Relaxed structures: P63/mmc Ta3AlC2(0001) on I41/amd Sn(110)

8 cells of Ta3AlC2(0001) on 5 of Sn(110), with [11-20] along [1-13]; the film is strained by +3.7% and −3.6% in the plane and +0.1% along its normal. The learned potential PET-MAD placed the film on the substrate, for up to three pairs of terminations. DFT then relaxed up to 6 Å on each side of the interface, with the rest of the substrate held and the rest of the film rigid, and the same atoms of each slab alone.

The interface (16 Al, 32 C, 30 Sn and 48 Ta atoms), relaxed in r2SCAN+rVV10:
126
Lattice="4.7779 4.127 0 -6.3705 8.254 0 0 0 43.2" pbc="T T F"
Sn -3.18 4.132 6.77
Sn 0.005 4.132 6.77
Sn 3.19 4.132 6.77
Sn -4.773 8.259 6.77
Sn -1.588 8.259 6.77
Sn 0.807 2.068 8.756
Sn -3.97 6.195 8.756
Sn -0.785 6.195 8.756
Sn 2.4 6.195 8.756
Sn -2.378 10.322 8.756
Sn -1.582 4.132 10.89
Sn 1.603 4.132 10.89
Sn -6.36 8.259 10.89
Sn -3.175 8.259 10.89
Sn 0.01 8.259 10.89
Sn -0.843 1.976 12.926
Sn 2.335 2.111 13.023
Sn -2.549 6.195 12.972
Sn 0.823 6.237 12.959
Sn -0.782 10.302 13
Sn -0.073 4.107 14.712
Sn -2.241 8.474 14.868
Sn -3.001 4.026 15.025
Sn 3.584 4.111 15.176
Sn -5.396 8.191 17.23
Sn -3.444 5.663 17.318
Sn 2.242 5.99 17.264
Sn -0.895 7.381 17.28
Sn -3.028 10.203 17.279
Sn 0.305 3.381 17.409
Ta 1.531 1.702 19.625
Ta 3.925 3.767 19.64
Ta 0.723 7.907 19.634
Ta -1.269 2.755 19.695
Ta 1.128 4.824 19.693
Ta -1.673 5.841 19.659
Ta -4.448 6.871 19.698
Ta -2.052 8.924 19.688
C -0.206 1.354 20.896
C 2.183 3.418 20.899
C -0.603 4.453 20.925
C -3.39 5.481 20.931
C 1.783 6.517 20.929
C -0.999 7.532 20.925
C -3.781 8.573 20.913
C -1.41 10.635 20.903
Ta 0.458 3.044 22.217
Ta -2.334 4.078 22.22
Ta 2.849 5.109 22.229
Ta 0.054 6.14 22.223
Ta -2.734 7.178 22.239
Ta -5.521 8.209 22.21
Ta -0.349 9.24 22.225
Ta -3.136 10.272 22.215
C 1.512 1.643 23.541
C -1.273 2.675 23.539
C 3.9 3.706 23.539
C 1.117 4.737 23.541
C -1.676 5.773 23.546
C -4.465 6.806 23.543
C 0.713 7.839 23.544
C -2.075 8.872 23.544
Ta -0.217 1.28 24.814
Ta 2.172 3.343 24.814
Ta -0.615 4.375 24.814
Ta -3.402 5.407 24.814
Ta 1.774 6.438 24.814
Ta -1.013 7.47 24.814
Ta -3.8 8.502 24.814
Ta -1.411 10.565 24.814
Al 0.441 2.959 27.03
Al -2.346 3.991 27.03
Al 2.83 5.022 27.03
Al 0.043 6.054 27.03
Al -2.744 7.086 27.03
Al -5.532 8.118 27.03
Al -0.355 9.149 27.03
Al -3.143 10.181 27.03
Ta -0.215 1.283 29.249
Ta 2.174 3.346 29.249
Ta -0.613 4.378 29.249
Ta -3.4 5.41 29.249
Ta 1.776 6.441 29.249
Ta -1.011 7.473 29.249
Ta -3.799 8.505 29.249
Ta -1.41 10.568 29.249
C 1.515 1.656 30.515
C -1.272 2.688 30.515
C 3.904 3.719 30.515
C 1.117 4.751 30.515
C -1.67 5.783 30.515
C -4.457 6.815 30.515
C 0.719 7.846 30.515
C -2.068 8.878 30.515
Ta 0.457 3.053 31.823
Ta -2.33 4.085 31.823
Ta 2.846 5.117 31.823
Ta 0.059 6.149 31.823
Ta -2.728 7.181 31.823
Ta -5.515 8.212 31.823
Ta -0.339 9.244 31.823
Ta -3.126 10.276 31.823
C -0.205 1.354 33.132
C 2.184 3.417 33.132
C -0.603 4.449 33.132
C -3.39 5.481 33.132
C 1.786 6.513 33.132
C -1.001 7.544 33.132
C -3.788 8.576 33.132
C -1.4 10.64 33.132
Ta 1.525 1.73 34.377
Ta -1.262 2.762 34.377
Ta 3.914 3.794 34.377
Ta 1.127 4.826 34.377
Ta -1.66 5.857 34.377
Ta -4.447 6.889 34.377
Ta 0.729 7.921 34.377
Ta -2.058 8.953 34.377
Al 0.475 3.13 36.572
Al -2.312 4.162 36.572
Al 2.864 5.193 36.572
Al 0.076 6.225 36.572
Al -2.711 7.257 36.572
Al -5.498 8.289 36.572
Al -0.322 9.32 36.572
Al -3.109 10.352 36.572

The strained slab of P63/mmc Ta3AlC2(0001) alone (16 Al, 32 C and 48 Ta atoms), relaxed in r2SCAN+rVV10:
96
Lattice="4.7779 4.127 0 -6.3705 8.254 0 0 0 30.24" pbc="T T F"
Ta 1.475 1.736 6.695
Ta -1.313 2.767 6.695
Ta 3.864 3.799 6.695
Ta 1.077 4.83 6.695
Ta -1.71 5.863 6.695
Ta -4.498 6.894 6.695
Ta 0.678 7.926 6.695
Ta -2.109 8.958 6.695
C -0.261 1.361 7.898
C 2.128 3.424 7.898
C -0.659 4.456 7.898
C -3.446 5.487 7.898
C 1.73 6.519 7.899
C -1.057 7.551 7.898
C -3.844 8.583 7.899
C -1.455 10.646 7.898
Ta 0.399 3.059 9.212
Ta -2.388 4.091 9.212
Ta 2.788 5.122 9.212
Ta 0.001 6.154 9.212
Ta -2.786 7.185 9.212
Ta -5.573 8.217 9.212
Ta -0.397 9.25 9.212
Ta -3.184 10.282 9.212
C 1.454 1.654 10.544
C -1.333 2.686 10.544
C 3.843 3.718 10.545
C 1.056 4.749 10.545
C -1.731 5.781 10.545
C -4.519 6.813 10.545
C 0.658 7.844 10.544
C -2.13 8.876 10.544
Ta -0.286 1.273 11.807
Ta 2.102 3.336 11.807
Ta -0.685 4.368 11.807
Ta -3.472 5.4 11.807
Ta 1.704 6.432 11.807
Ta -1.083 7.463 11.807
Ta -3.87 8.495 11.807
Ta -1.481 10.559 11.807
Al 0.371 2.952 14.023
Al -2.416 3.984 14.023
Al 2.76 5.016 14.023
Al -0.027 6.048 14.023
Al -2.814 7.079 14.023
Al -5.601 8.111 14.023
Al -0.425 9.143 14.023
Al -3.212 10.175 14.023
Ta -0.285 1.276 16.241
Ta 2.104 3.339 16.241
Ta -0.683 4.371 16.241
Ta -3.47 5.403 16.241
Ta 1.706 6.435 16.241
Ta -1.081 7.466 16.241
Ta -3.868 8.498 16.241
Ta -1.479 10.562 16.241
C 1.445 1.649 17.507
C -1.342 2.681 17.507
C 3.834 3.713 17.507
C 1.047 4.745 17.507
C -1.74 5.776 17.507
C -4.527 6.808 17.507
C 0.649 7.84 17.507
C -2.138 8.872 17.507
Ta 0.388 3.047 18.816
Ta -2.4 4.079 18.816
Ta 2.776 5.11 18.816
Ta -0.011 6.142 18.816
Ta -2.798 7.174 18.816
Ta -5.585 8.206 18.816
Ta -0.409 9.237 18.816
Ta -3.196 10.269 18.816
C -0.275 1.347 20.124
C 2.114 3.411 20.124
C -0.673 4.442 20.124
C -3.46 5.474 20.124
C 1.716 6.506 20.124
C -1.071 7.538 20.124
C -3.858 8.569 20.124
C -1.469 10.633 20.124
Ta 1.456 1.724 21.369
Ta -1.332 2.755 21.369
Ta 3.844 3.787 21.369
Ta 1.057 4.819 21.369
Ta -1.73 5.851 21.369
Ta -4.517 6.882 21.369
Ta 0.659 7.914 21.369
Ta -2.128 8.946 21.369
Al 0.405 3.123 23.564
Al -2.382 4.155 23.564
Al 2.794 5.187 23.564
Al 0.007 6.218 23.564
Al -2.78 7.25 23.564
Al -5.568 8.282 23.564
Al -0.392 9.314 23.564
Al -3.179 10.345 23.564

The interface (16 Al, 32 C, 30 Sn and 48 Ta atoms), relaxed in r2SCAN+rVV10:
126
Lattice="4.7779 4.127 0 -6.3705 8.254 0 0 0 43.2" pbc="T T F"
Sn -3.18 4.132 6.868
Sn 0.005 4.132 6.868
Sn 3.19 4.132 6.868
Sn -4.773 8.259 6.868
Sn -1.588 8.259 6.868
Sn 0.807 2.068 8.855
Sn -3.97 6.195 8.855
Sn -0.785 6.195 8.855
Sn 2.4 6.195 8.855
Sn -2.378 10.322 8.855
Sn -1.582 4.132 10.989
Sn 1.603 4.132 10.989
Sn -6.36 8.259 10.989
Sn -3.175 8.259 10.989
Sn 0.01 8.259 10.989
Sn -0.693 2.146 13.02
Sn 0.917 6.191 13.059
Sn -2.229 6.288 13.051
Sn -3.882 10.346 13.081
Sn -0.64 10.34 13.051
Sn 3.333 4.232 15.073
Sn -4.657 8.267 15.142
Sn 0.193 4.096 15.2
Sn -3.136 4.173 15.161
Sn -1.609 8.386 15.195
Sn -0.486 6.324 16.956
Sn 2.605 6.344 17.174
Sn 0.882 1.969 17.254
Sn -2.044 10.617 17.306
Sn -3.691 6.169 17.397
Al -2.765 4.241 19.546
Al -0.045 3.251 19.602
Al -0.386 6.454 19.632
Al -3.123 7.653 19.59
Al -5.997 8.486 19.563
Al -0.778 9.462 19.598
Al -3.65 10.547 19.594
Al 2.376 5.37 19.66
Ta -0.655 1.647 21.798
Ta 1.732 3.71 21.785
Ta -1.057 4.746 21.762
Ta -3.829 5.79 21.782
Ta 1.334 6.811 21.8
Ta -1.451 7.851 21.787
Ta -4.241 8.886 21.781
Ta -1.836 10.941 21.793
C 0.674 5.109 23.049
C -2.105 6.142 23.045
C -4.892 7.175 23.047
C 0.283 8.22 23.049
C 1.077 2.019 23.058
C -1.71 3.052 23.053
C 3.462 4.075 23.054
C -2.508 9.243 23.054
Ta 0.018 3.419 24.356
Ta -2.766 4.447 24.359
Ta 2.41 5.479 24.363
Ta -0.379 6.513 24.354
Ta -3.166 7.546 24.354
Ta -5.952 8.573 24.359
Ta -0.774 9.605 24.364
Ta -3.563 10.638 24.362
C -0.638 1.725 25.673
C 1.751 3.788 25.673
C -1.036 4.82 25.673
C -3.823 5.852 25.673
C 1.353 6.883 25.673
C -1.434 7.915 25.673
C -4.221 8.947 25.673
C -1.832 11.01 25.673
Ta 1.093 2.102 26.94
Ta -1.694 3.134 26.94
Ta 3.482 4.165 26.94
Ta 0.695 5.197 26.94
Ta -2.092 6.229 26.94
Ta -4.879 7.261 26.94
Ta 0.297 8.292 26.94
Ta -2.49 9.324 26.94
Al 0.441 0.42 29.155
Al 2.83 2.483 29.155
Al 0.043 3.515 29.155
Al -2.744 4.547 29.155
Al 2.432 5.578 29.155
Al -0.355 6.61 29.155
Al -3.142 7.642 29.155
Al -0.753 9.705 29.155
Ta 1.094 2.1 31.373
Ta -1.693 3.131 31.373
Ta 3.483 4.163 31.373
Ta 0.696 5.195 31.373
Ta -2.091 6.227 31.373
Ta -4.878 7.258 31.373
Ta 0.298 8.29 31.373
Ta -2.489 9.322 31.373
C -0.636 1.715 32.627
C 1.753 3.779 32.627
C -1.035 4.81 32.627
C -3.822 5.842 32.627
C 1.354 6.874 32.627
C -1.433 7.906 32.627
C -4.22 8.938 32.627
C -1.831 11.001 32.627
Ta 0.021 3.402 33.949
Ta -2.766 4.434 33.949
Ta 2.41 5.465 33.949
Ta -0.377 6.497 33.949
Ta -3.164 7.529 33.949
Ta -5.952 8.561 33.949
Ta -0.775 9.592 33.949
Ta -3.563 10.624 33.949
C 1.083 2.017 35.255
C -1.704 3.048 35.255
C 3.472 4.08 35.255
C 0.685 5.112 35.255
C -2.102 6.144 35.255
C -4.889 7.175 35.255
C 0.287 8.207 35.255
C -2.5 9.239 35.255
Ta -0.644 1.663 36.499
Ta 1.745 3.726 36.499
Ta -1.042 4.758 36.499
Ta -3.829 5.79 36.499
Ta 1.347 6.822 36.499
Ta -1.44 7.853 36.499
Ta -4.228 8.885 36.499
Ta -1.839 10.949 36.499

The strained slab of P63/mmc Ta3AlC2(0001) alone (16 Al, 32 C and 48 Ta atoms), relaxed in r2SCAN+rVV10:
96
Lattice="4.7779 4.127 0 -6.3705 8.254 0 0 0 30.24" pbc="T T F"
Al 0.125 3.345 6.626
Al -2.662 4.375 6.626
Al 2.514 5.408 6.626
Al -0.272 6.44 6.626
Al -3.06 7.471 6.626
Al -5.846 8.503 6.626
Al -0.671 9.535 6.626
Al -3.458 10.566 6.626
Ta -0.537 1.658 8.843
Ta 1.852 3.721 8.843
Ta -0.936 4.753 8.843
Ta -3.723 5.785 8.843
Ta 1.453 6.817 8.843
Ta -1.334 7.848 8.843
Ta -4.121 8.88 8.843
Ta -1.732 10.944 8.843
C 1.191 2.02 10.111
C -1.596 3.052 10.11
C 3.58 4.084 10.111
C 0.793 5.115 10.111
C -1.994 6.147 10.111
C -4.782 7.179 10.111
C 0.395 8.211 10.111
C -2.392 9.243 10.111
Ta 0.133 3.417 11.429
Ta -2.655 4.449 11.429
Ta 2.521 5.481 11.429
Ta -0.266 6.513 11.429
Ta -3.053 7.545 11.429
Ta -5.84 8.576 11.429
Ta -0.664 9.608 11.429
Ta -3.451 10.64 11.429
C -0.525 1.725 12.732
C 1.864 3.789 12.732
C -0.923 4.821 12.732
C -3.711 5.852 12.732
C 1.466 6.884 12.732
C -1.322 7.916 12.732
C -4.109 8.948 12.732
C -1.72 11.011 12.732
Ta 1.205 2.103 13.998
Ta -1.582 3.134 13.998
Ta 3.594 4.166 13.998
Ta 0.807 5.198 13.998
Ta -1.98 6.23 13.998
Ta -4.767 7.261 13.998
Ta 0.409 8.293 13.998
Ta -2.378 9.325 13.998
Al 0.155 3.515 16.214
Al -2.632 4.547 16.214
Al 2.544 5.579 16.214
Al -0.243 6.611 16.214
Al -3.03 7.642 16.214
Al -5.817 8.674 16.214
Al -0.641 9.706 16.214
Al -3.428 10.738 16.214
Ta 1.206 2.1 18.431
Ta -1.581 3.132 18.431
Ta 3.595 4.164 18.431
Ta 0.808 5.196 18.431
Ta -1.979 6.227 18.431
Ta -4.766 7.259 18.431
Ta 0.41 8.291 18.431
Ta -2.377 9.323 18.431
C -0.524 1.716 19.685
C 1.865 3.779 19.685
C -0.922 4.811 19.685
C -3.709 5.843 19.685
C 1.467 6.875 19.685
C -1.32 7.906 19.685
C -4.107 8.938 19.685
C -1.718 11.002 19.685
Ta 0.133 3.403 21.008
Ta -2.654 4.434 21.008
Ta 2.522 5.466 21.008
Ta -0.265 6.498 21.008
Ta -3.052 7.53 21.008
Ta -5.839 8.561 21.008
Ta -0.663 9.593 21.008
Ta -3.45 10.625 21.008
C 1.195 2.017 22.313
C -1.592 3.049 22.313
C 3.584 4.081 22.313
C 0.797 5.113 22.313
C -1.99 6.144 22.313
C -4.777 7.176 22.313
C 0.399 8.208 22.313
C -2.388 9.24 22.313
Ta -0.532 1.664 23.557
Ta 1.857 3.727 23.557
Ta -0.93 4.759 23.557
Ta -3.717 5.791 23.557
Ta 1.459 6.822 23.557
Ta -1.328 7.854 23.557
Ta -4.115 8.886 23.557
Ta -1.726 10.95 23.557
